Relaxed structures from a DFT study of an SnS-type monolayer of SnTe; at -2% strain along the armchair axis with the other axis held

They can include metastable forms, forms that only their symmetry keeps from distorting, and reference structures, such as a clean host or a free molecule. Many lattices were held, and may come from another functional.

A free-standing sheet (2 Sn and 2 Te atoms), relaxed in r2SCAN+rVV10:
4
Lattice="4.513 0 0 0 4.5005 0 0 0 18" pbc="T T F"
Te 0.121 0.001 7.479
Sn 2.518 2.248 7.666
Sn 0.262 0 10.376
Te 2.377 2.251 10.562

A free-standing sheet (2 Sn and 2 Te atoms), relaxed in r2SCAN+rVV10:
4
Lattice="4.513 0 0 0 4.5005 0 0 0 18" pbc="T T F"
Te 0.191 0 7.453
Sn 2.449 2.25 7.653
Sn 0.191 0 10.347
Te 2.448 2.25 10.547

A free-standing sheet (2 Sn and 2 Te atoms), relaxed in r2SCAN+rVV10:
4
Lattice="4.513 0 0 0 4.5005 0 0 0 18" pbc="T T F"
Te 0.191 4.435 7.456
Sn 2.448 2.316 7.65
Sn 0.191 0.065 10.35
Te 2.448 2.185 10.544

A free-standing sheet (2 Sn and 2 Te atoms), relaxed in r2SCAN+rVV10 while held at one point of the path of reversal:
4
Lattice="4.513 0 0 0 4.5005 0 0 0 18" pbc="T T F"
Te 0.191 4.435 7.48
Sn 2.447 2.317 7.666
Sn 0.192 0.064 10.376
Te 2.448 2.185 10.561

A free-standing sheet (2 Sn and 2 Te atoms), relaxed in r2SCAN:
4
Lattice="4.5957 0 0 0 4.505 0 0 0 18" pbc="T T F"
Te 0.085 0.001 7.497
Sn 2.603 2.25 7.65
Sn 0.304 0 10.392
Te 2.383 2.253 10.544

A free-standing sheet (2 Sn and 2 Te atoms), relaxed in r2SCAN:
4
Lattice="4.5957 0 0 0 4.505 0 0 0 18" pbc="T T F"
Te 0.195 0 7.463
Sn 2.493 2.253 7.647
Sn 0.195 0 10.353
Te 2.493 2.253 10.537

A free-standing sheet (2 Sn and 2 Te atoms), relaxed in r2SCAN:
4
Lattice="4.5957 0 0 0 4.505 0 0 0 18" pbc="T T F"
Te 0.195 4.421 7.47
Sn 2.493 2.336 7.639
Sn 0.195 0.084 10.361
Te 2.493 2.169 10.53

A free-standing sheet (2 Sn and 2 Te atoms), relaxed in r2SCAN while held at one point of the path of reversal:
4
Lattice="4.5957 0 0 0 4.505 0 0 0 18" pbc="T T F"
Te 0.195 4.421 7.493
Sn 2.492 2.334 7.656
Sn 0.195 0.085 10.386
Te 2.493 2.17 10.548

A free-standing sheet (2 Sn and 2 Te atoms), relaxed in PBEsol:
4
Lattice="4.3836 0 0 0 4.4732 0 0 0 18" pbc="T T F"
Te 0.186 0 7.412
Sn 2.378 2.237 7.69
Sn 0.185 0 10.31
Te 2.377 2.237 10.588

A free-standing sheet (2 Sn and 2 Te atoms), relaxed in LDA:
4
Lattice="4.3472 0 0 0 4.436 0 0 0 18" pbc="T T F"
Te 0.184 0 7.425
Sn 2.358 2.218 7.692
Sn 0.184 0 10.308
Te 2.358 2.218 10.575
